Relaxed point defects in BPS2Se (P-1)

Each is one defect in a periodic cell, named by the atoms that it adds and removes. Nearby atoms may have rearranged, and its site needn't be the most stable one. Unless it was free, the lattice is the bulk crystal's, which may come from another functional.

B in place of one S atom (B11P10S19Se10, charge +2, atomic moments summing to 0.7 μB), loosely relaxed in r2SCAN+rVV10:
50
Lattice="5.8806 -3.2728 6.9763 8.6272 5.0146 -0.0276 -6.0689 6.6182 6.9942" pbc="T T T"
B 3.903 2.693 0.7
B 2.762 1.412 0.947
P 5.706 3.487 0.965
S -0.995 1.729 1.679
S 4.953 5.239 1.799
S 2.226 -0.02 1.937
Se 2.049 3.137 1.855
Se 7.661 3.14 1.975
S 6.616 1.639 5.136
S 3.957 0.052 5.229
S 0.77 1.586 5.223
Se -2.172 3.319 5.207
Se 3.717 3.417 5.163
Se 9.558 3.422 5.178
S 0.919 4.909 5.22
S 6.792 4.966 5.201
S 3.512 6.581 5.251
B 5.762 0.116 5.869
B 8.557 5.066 5.948
P 5.781 3.355 6.01
P 11.621 3.417 6.008
B -3.197 4.928 6.003
B 2.684 5.022 5.969
P -0.093 3.293 6.053
P 2.64 8.262 6.115
P 5.814 0.099 7.817
P 2.747 4.97 7.91
P 8.6 5.053 7.891
B -0.034 3.261 8.001
B 5.836 3.332 7.955
B 11.706 3.424 7.953
P -3.116 4.879 7.95
B 2.671 8.222 8.057
S 5.017 1.781 8.709
S 1.736 3.345 8.729
S 7.6 3.421 8.711
Se -1.03 4.931 8.724
Se 10.688 5.047 8.728
S 7.733 6.752 8.729
Se 4.808 4.931 8.769
S 1.874 6.658 8.786
S 4.463 8.318 8.769
Se 0.545 5.054 11.98
S 6.346 8.3 12.085
S 3.522 3.182 12.182
Se 6.438 5.086 12.26
S 9.522 6.611 12.275
S 3.598 6.61 12.844
P 2.477 4.758 12.974
B 5.729 6.836 13.009

B in place of one S atom (B11P10S19Se10, charge -2, atomic moments summing to 0.4 μB), loosely relaxed in r2SCAN+rVV10:
50
Lattice="5.8806 -3.2728 6.9763 8.6272 5.0146 -0.0276 -6.0689 6.6182 6.9942" pbc="T T T"
B 3.009 1.703 0.944
P 5.734 3.586 0.935
S -0.74 1.49 1.403
Se 2.074 3.391 1.59
S 4.759 1.922 1.733
S 5 5.418 1.719
S 2.179 0.184 1.762
Se 7.788 3.342 1.825
S 4.093 -0.061 5.019
S 6.571 1.683 5.161
Se 3.57 3.4 5.155
Se -2.241 3.312 5.253
Se 9.541 3.433 5.291
S 0.794 4.821 5.252
S 6.676 4.884 5.329
S 3.425 6.532 5.268
S 0.636 1.47 5.406
B 5.844 0.065 5.831
P 11.667 3.474 5.997
B -3.182 4.988 5.996
B 2.553 4.987 5.999
P -0.194 3.214 6.147
P 5.598 3.266 6.136
P 2.649 8.302 6.075
B 8.382 4.959 6.188
P 5.862 0.059 7.757
B 11.979 3.588 7.937
P -3.159 5.019 7.939
P 2.569 5.006 7.942
B 2.665 8.309 8.008
B 5.417 3.038 8.069
B -0.206 3.197 8.08
P 8.484 4.832 8.138
B 4.77 1.466 8.324
Se 2.945 0.564 8.503
S 1.764 6.795 8.719
S 1.557 3.425 8.817
Se 4.596 4.829 8.773
Se -1.127 4.909 8.795
S 7.534 6.707 8.753
S 4.424 8.441 8.765
S 7.182 3.298 8.862
Se 0.807 5.073 12.004
S 6.373 8.321 12.132
S 3.616 3.208 12.215
Se 6.47 5.14 12.236
S 3.795 6.622 12.171
S 9.554 6.624 12.199
P 2.798 4.986 12.976
B 5.54 6.84 12.958

B in place of one S atom (B11P10S19Se10, charge -4, atomic moments summing to 0.7 μB), loosely relaxed in r2SCAN+rVV10:
50
Lattice="5.8806 -3.2728 6.9763 8.6272 5.0146 -0.0276 -6.0689 6.6182 6.9942" pbc="T T T"
P 5.744 3.558 0.615
B 3.516 1.335 0.987
Se 7.847 3.887 1.229
B 5.099 1.914 1.399
S 2.451 -0.086 1.697
Se 3.426 2.647 2.479
S 4.045 0.03 5.102
Se -2.111 3.343 5.112
Se 9.51 3.466 5.06
S 0.728 1.525 5.174
S 6.696 4.915 5.236
S 6.593 1.637 5.3
S 0.965 4.876 5.315
S 3.68 9.78 5.297
Se 3.661 3.443 5.426
S 3.446 6.582 5.473
P 11.609 3.462 5.845
B 8.485 5.031 5.913
P -0.084 3.249 6.045
B -3.149 4.911 6.009
B 5.742 0.083 6.056
P 5.731 3.321 6.173
P 2.484 8.293 6.221
B 2.666 5.047 6.276
B 11.624 3.406 7.786
P -3.07 4.682 7.931
P 8.526 5.007 7.856
P 5.941 0.07 7.983
B 0.022 3.179 7.988
B 5.733 3.33 8.09
P 2.552 5.11 8.218
B 2.104 8.5 8.216
S 10.621 1.927 8.378
S 1.793 3.149 8.604
Se -0.919 4.839 8.639
Se 10.631 5.015 8.592
S 7.651 6.722 8.645
S 4.668 -1.43 8.71
S 4.89 1.795 8.723
S 7.553 3.394 8.726
Se 4.734 4.958 8.826
S 0.573 7.543 8.836
S 3.668 8.113 9.088
S 6.24 8.379 11.837
Se 6.497 5.208 11.944
S 3.459 3.199 12.131
S 3.632 6.568 12.113
Se 0.688 5.047 12.298
B 5.458 6.851 12.679
P 2.812 4.947 13.139

B in place of one Se atom (B11P10S20Se9, charge +1), loosely relaxed in r2SCAN+rVV10:
50
Lattice="5.8806 -3.2728 6.9763 8.6272 5.0146 -0.0276 -6.0689 6.6182 6.9942" pbc="T T T"
B 3.159 1.708 0.872
P 5.738 3.481 0.905
S 2.153 0.316 1.726
Se 7.821 3.4 1.732
S 4.778 5.163 1.653
S -1.265 1.73 1.802
S 4.716 1.973 1.87
S 3.958 -0.046 5.115
S 0.71 1.599 5.235
Se 9.48 3.463 5.156
S 0.936 4.919 5.237
S 6.601 1.586 5.299
Se -2.184 3.302 5.275
Se 3.658 3.359 5.302
S 6.705 4.925 5.253
S 3.543 6.548 5.266
B -3.17 4.996 5.905
B 5.582 0.166 6.003
P 11.533 3.414 6.005
B 2.681 5.027 6.033
B 8.482 5.088 5.97
P 2.689 8.289 6.037
P -0.098 3.332 6.081
P 5.733 3.314 6.12
B 7.397 -1.144 7.7
P 5.751 -0.045 7.924
B 11.524 3.442 7.949
P -3.171 5.048 7.857
P 8.531 5.123 7.911
B -0.101 3.353 8.021
P 2.701 5.052 7.972
B 2.697 8.34 7.977
B 5.821 3.297 8.058
Se -1.106 5.057 8.703
Se 10.609 5.114 8.708
S 7.651 6.841 8.723
S 4.472 8.481 8.709
S 7.586 3.485 8.776
Se 4.764 4.922 8.826
S 1.871 6.81 8.761
S 5.159 1.707 8.904
S 1.62 3.508 8.854
S 3.644 3.129 11.978
S 3.798 6.591 12.109
S 9.578 6.594 12.106
Se 6.517 5.121 12.161
S 6.363 8.322 12.192
Se 0.738 4.93 12.753
P 3.059 4.862 12.924
B 5.544 6.768 12.927

B in place of one Se atom (B11P10S20Se9, charge +3), loosely relaxed in r2SCAN+rVV10:
50
Lattice="5.8806 -3.2728 6.9763 8.6272 5.0146 -0.0276 -6.0689 6.6182 6.9942" pbc="T T T"
B 0.636 1.66 0.908
P 5.806 3.446 0.863
B 3.29 1.564 1.033
S 4.888 5.129 1.642
Se 7.865 3.409 1.715
S 1.916 0.775 1.894
S 4.747 1.979 1.967
S 3.906 -0.022 5.032
Se 9.488 3.423 5.12
S 0.78 1.58 5.214
S 6.569 1.64 5.199
Se 3.7 3.423 5.244
S 0.934 4.912 5.243
S 6.777 4.964 5.221
S 3.536 6.581 5.211
Se -2.175 3.265 5.607
Se 6.629 -1.651 5.794
B 5.515 0.261 5.94
P 11.556 3.386 5.912
B -3.368 5.184 5.922
B 2.705 5.053 6.005
B 8.549 5.068 5.956
P 2.655 8.287 6.007
P 0.07 3.281 6.147
P 5.757 3.378 6.08
P -2.914 4.378 7.59
B 11.606 3.36 7.845
P 5.748 0.268 7.866
P 2.762 5.072 7.95
P 8.622 5.056 7.899
B 5.844 3.393 8.033
B 2.69 8.313 7.952
B 0.085 3.282 8.098
Se -1.072 4.941 8.645
S 4.762 -1.422 8.684
S 7.623 3.443 8.744
Se 10.722 5.031 8.676
S 1.832 6.793 8.724
S 4.45 8.354 8.746
Se 4.848 5.052 8.767
S 7.829 6.775 8.798
S 5.027 1.901 8.904
S 1.805 3.474 8.877
Se 6.481 5.071 12.125
S 9.509 6.637 12.055
S 6.349 8.262 12.111
S 3.566 3.294 12.208
S 3.713 6.669 12.189
B 5.525 6.724 12.89
P 2.876 5.049 13.09

B in place of one Se atom (B11P10S20Se9, charge -1), loosely relaxed in r2SCAN+rVV10:
50
Lattice="5.8806 -3.2728 6.9763 8.6272 5.0146 -0.0276 -6.0689 6.6182 6.9942" pbc="T T T"
P 5.848 3.431 0.894
B 3.09 1.995 1.069
B 1.649 2.672 1.527
Se 7.939 3.347 1.691
S 4.868 5.104 1.665
S -1.217 1.716 1.766
S 4.823 1.905 1.791
S 1.915 1.133 2.291
Se -2.126 3.345 5.11
Se 9.541 3.429 5.122
S 4.025 -0.067 5.204
Se 3.691 3.342 5.196
S 0.947 4.843 5.182
S 6.739 4.894 5.22
S 3.54 6.51 5.193
S 0.748 1.544 5.305
S 6.643 1.554 5.287
B 5.766 0.023 6.014
P 11.594 3.36 5.99
B -3.123 4.94 5.99
B 2.696 4.988 5.96
B 8.505 5.017 5.961
P 2.708 8.258 5.999
P -0.13 3.283 6.055
P 5.746 3.277 6.063
B 11.575 3.381 7.93
P 2.686 4.998 7.9
P 8.529 5.033 7.896
P -3.268 5.06 7.914
B 2.766 8.238 7.942
P 5.797 0 7.951
B -0.124 3.313 7.985
B 5.761 3.28 8.002
S 4.531 8.236 8.572
S 1.655 3.403 8.724
S 7.532 3.405 8.736
Se -1.173 4.913 8.725
Se 10.595 5.011 8.709
S 1.827 6.734 8.661
S 7.66 6.763 8.679
S 4.975 1.744 8.788
Se 4.739 4.893 8.789
Se 6.524 5.074 12.136
S 9.62 6.557 12.118
S 3.596 3.219 12.216
S 3.789 6.549 12.202
S 6.378 8.261 12.157
Se 0.738 5.003 12.278
B 5.558 6.719 12.927
P 2.816 4.943 13.13

B in place of one Se atom (B11P10S20Se9, charge -3), relaxed in r2SCAN+rVV10:
50
Lattice="5.8806 -3.2728 6.9763 8.6272 5.0146 -0.0276 -6.0689 6.6182 6.9942" pbc="T T T"
P 5.91 3.408 0.936
B 3.084 2.03 1.239
Se 8.015 3.206 1.674
S 4.917 1.823 1.759
S 5.011 5.109 1.752
S -1.098 1.759 1.968
B 1.911 2.884 2.203
S 1.964 1.019 2.292
Se 3.027 3.558 3.979
S 3.332 6.5 4.891
Se -2.31 3.338 5.152
Se 9.675 3.484 5.237
S 6.791 4.792 5.232
S 0.723 1.584 5.296
S 0.49 5.037 5.293
B 2.372 4.903 5.387
S 4.194 0.083 5.493
S 6.87 1.52 5.516
P 2.695 8.26 5.868
P 5.659 3.196 6.034
P -0.283 3.258 6.025
B 8.511 5.034 5.987
P 11.729 3.47 6.13
B -3.183 4.977 6.082
B 5.98 0.057 6.292
P 2.696 4.825 7.437
B 2.773 8.109 7.799
B -0.182 3.251 7.943
B 5.829 3.266 7.943
P 8.562 5.002 7.917
P -3.33 4.955 8.016
B 11.73 3.397 8.053
P 6.061 0.043 8.274
S 1.798 6.55 8.29
S 4.53 8.037 8.442
S 1.669 3.328 8.467
Se 4.65 4.855 8.567
S 7.691 6.717 8.726
S 5.014 1.785 8.828
S 7.552 3.419 8.783
Se -1.216 4.808 8.796
Se 10.635 5.006 8.765
Se 6.5 5.193 12.055
S 9.588 6.644 12.134
S 6.432 8.345 12.231
S 3.806 6.597 12.277
S 3.571 3.295 12.414
Se 0.769 5.013 12.458
B 5.587 6.795 12.971
P 2.805 5.053 13.308

B in place of one Se atom (B11P10S20Se9, charge +2, atomic moments summing to 0.5 μB), loosely relaxed in r2SCAN+rVV10:
50
Lattice="5.8806 -3.2728 6.9763 8.6272 5.0146 -0.0276 -6.0689 6.6182 6.9942" pbc="T T T"
P 5.795 3.421 0.905
B 0.672 1.73 1.049
B 3.3 1.608 1.085
Se 7.902 3.45 1.661
S 4.867 5.116 1.67
S -1.163 1.873 1.759
S 4.894 1.861 1.925
S 1.919 0.882 2.042
S 3.939 -0.066 5.062
Se 9.493 3.414 5.144
S 0.775 1.565 5.213
S 6.583 1.615 5.237
Se 3.69 3.402 5.221
S 0.935 4.898 5.214
S 6.769 4.94 5.202
S 3.527 6.57 5.197
Se -2.183 3.232 5.585
B -3.325 5.165 5.787
Se 6.659 -1.684 5.92
P 11.563 3.355 5.936
B 5.546 0.223 5.983
B 2.703 5.042 5.987
B 8.535 5.057 5.951
P 2.652 8.292 5.983
P 0.053 3.276 6.119
P 5.749 3.357 6.073
P -2.917 4.475 7.533
P 5.723 0.271 7.913
B 11.575 3.347 7.871
P 2.759 5.094 7.931
P 8.598 5.063 7.893
B 2.717 8.346 7.926
B 5.824 3.406 8.028
B 0.068 3.304 8.065
Se -1.057 4.99 8.582
S 7.601 3.457 8.745
Se 10.692 5.038 8.663
Se 4.844 5.082 8.733
S 1.865 6.824 8.713
S 4.482 8.421 8.706
S 7.809 6.8 8.767
S 4.994 1.93 8.907
S 1.783 3.504 8.855
S 3.501 3.282 12.008
S 9.508 6.605 11.991
S 6.336 8.236 12.124
Se 6.461 5.059 12.16
S 3.713 6.594 12.212
B 5.501 6.717 12.931
P 2.908 4.978 13.192

B in place of one Se atom (B11P10S20Se9, charge -2, atomic moments summing to 0.5 μB), loosely relaxed in r2SCAN+rVV10:
50
Lattice="5.8806 -3.2728 6.9763 8.6272 5.0146 -0.0276 -6.0689 6.6182 6.9942" pbc="T T T"
P 5.84 3.412 0.896
B 3.033 2.033 1.099
S -1.174 1.728 1.74
B 1.704 2.882 1.67
Se 7.954 3.345 1.674
S 4.891 5.104 1.663
S 4.805 1.893 1.779
S 1.902 1.171 2.293
Se -2.134 3.354 5.128
Se 9.545 3.412 5.134
S 4.031 -0.066 5.199
Se 3.689 3.361 5.153
S 0.92 4.855 5.201
S 6.746 4.897 5.201
S 3.524 6.509 5.172
S 0.744 1.542 5.294
S 6.632 1.566 5.255
B 2.684 4.984 5.942
B 5.777 0.029 6.017
P 5.739 3.28 6.04
P 11.608 3.369 5.991
B -3.113 4.949 6.035
B 8.51 5.01 5.952
P 2.705 8.254 6
P -0.132 3.274 6.059
P 5.902 0.002 7.948
B 11.616 3.376 7.93
P 2.687 4.987 7.882
P 8.526 4.999 7.887
B 2.757 8.215 7.942
B -0.123 3.289 7.987
B 5.736 3.258 7.982
P -3.248 5.012 7.966
S 1.799 6.712 8.638
S 4.525 8.17 8.554
S 4.909 1.738 8.708
S 1.664 3.387 8.709
S 7.525 3.362 8.706
Se 10.596 4.998 8.693
S 7.675 6.738 8.683
Se -1.149 4.877 8.781
Se 4.738 4.893 8.77
Se 6.523 5.085 12.135
S 9.632 6.556 12.143
Se 0.736 5.018 12.248
S 3.784 6.545 12.195
S 6.374 8.261 12.152
S 3.577 3.241 12.267
B 5.544 6.727 12.93
P 2.774 4.982 13.185

P in place of one S atom (B10P11S19Se10, charge -1), loosely relaxed in r2SCAN+rVV10:
50
Lattice="5.8806 -3.2728 6.9763 8.6272 5.0146 -0.0276 -6.0689 6.6182 6.9942" pbc="T T T"
P 5.721 3.398 0.909
B 2.96 1.642 0.997
S 2.107 0.109 1.74
S -1.09 1.679 1.702
S 4.741 1.765 1.724
S 4.863 5.129 1.71
Se 1.955 3.246 1.77
Se 7.787 3.312 1.757
S 3.997 -0.055 5.194
S 0.733 1.566 5.232
S 6.574 1.622 5.242
Se -2.18 3.34 5.227
Se 3.677 3.412 5.162
Se 9.529 3.431 5.166
S 0.897 4.901 5.22
S 6.752 4.923 5.196
S 3.511 6.562 5.212
B 5.747 0.08 6.003
P 11.595 3.372 6.012
B -3.161 4.997 5.973
B 2.662 5.022 5.963
B 8.502 5.051 5.962
P 2.677 8.295 6.027
P -0.107 3.288 6.052
P 5.719 3.334 6.079
P 5.726 0.133 7.941
P -3.14 4.997 7.913
P 2.705 5.035 7.901
P 8.56 5.015 7.901
B -0.077 3.282 7.989
B 5.703 3.306 8.008
B 11.652 3.375 7.954
B 2.698 8.291 7.965
Se 10.683 5.074 8.644
S 1.684 3.431 8.739
S 7.485 3.425 8.737
Se 4.763 5.022 8.71
S 1.829 6.764 8.696
S 7.717 6.763 8.716
S 4.467 8.403 8.711
Se -1.084 4.915 8.767
P 4.844 1.801 8.864
S 3.569 3.256 12.199
Se 0.677 5.072 12.184
Se 6.497 5.095 12.163
S 3.734 6.601 12.2
S 9.576 6.628 12.172
S 6.353 8.253 12.177
B 5.503 6.733 12.94
P 2.729 4.984 13.033
